Computed properties of CaSiPAs (I212121)

CaSiPAs was built from MgSiPAs (I212121; itself a constructed crystal) by replacing Mg by Ca.

How was it computed?
We optimised the atoms and lattice with plane-wave r2SCAN in VASP, keeping the symmetry. We then ran the hybrid HSE06 (VASP) on the result. For comparison we relaxed it with PBEsol (VASP).

Computing times, on virtual CPUs of a shared Intel Xeon server
Method | k-points | One run
r2SCAN (VASP) | 6×6×6 | 3.5 min on 1 CPU
PBEsol (VASP) | 6×6×6 | 84 s on 1 CPU
LAK (VASP) | 6×6×6 | 5.8 min on 1 CPU
mBEEF (VASP) | 6×6×6 | 3.4 min on 2 CPUs
r2SCANh (VASP) | 3×3×3 | 2 min on 4 CPUs
HSE06 (VASP) | 3×3×3 | 2.2 min on 4 CPUs
One run is the wall time to compute the 8-atom cell from scratch, at fixed geometry with those k-points, plus any analysis of its bands, orbitals and charges, which differs between methods.

The cell's proportions changed by 52% as it relaxed. A machine-learned potential finds that this structure, once disturbed, distorts and gains at least 16 meV per atom. The formation energy's elemental references include orthorhombic P.

Where are the atoms?
The crystal is orthorhombic (I212121). Its primitive cell in extended XYZ format, in Å:
8
Lattice="-3.3419 3.3602 4.0801 3.3419 -3.3602 4.0801 3.3419 3.3602 -4.0801" pbc="T T T"
Ca 0 5.04 0.89
Ca 0 1.68 3.19
Si 3.342 1.68 0.958
Si 3.342 -1.68 3.122
P 1.671 0.536 0
P 1.671 -0.536 4.08
As 2.143 3.36 2.04
As 4.541 0 2.04

Ca has 2 As at 2.96 and 2 P at 2.92 Å; Si has 2 As at 2.33 and 2 P at 2.24 Å.

What does the calculation predict?
Band gap (eV): r2SCAN gives 1.46, HSE06 gives 1.82, PBEsol gives 0.89
Formation energy (eV/atom): r2SCAN gives −0.740, PBEsol gives −0.620
Volume per atom (Å³): r2SCAN gives 22.91, PBEsol gives 22.22
Harmonic-mean hole mass (m_e): r2SCAN gives 0.37, PBEsol gives 0.31
Highest TO phonon at Γ (cm⁻¹): PBEsol gives 493

In r2SCAN the gap is indirect; the valence edge is mainly As p and P p; the conduction edge is mainly Ca d and Si s.

What is known of its stability?
At 0 K, PBEsol finds it unstable against strain.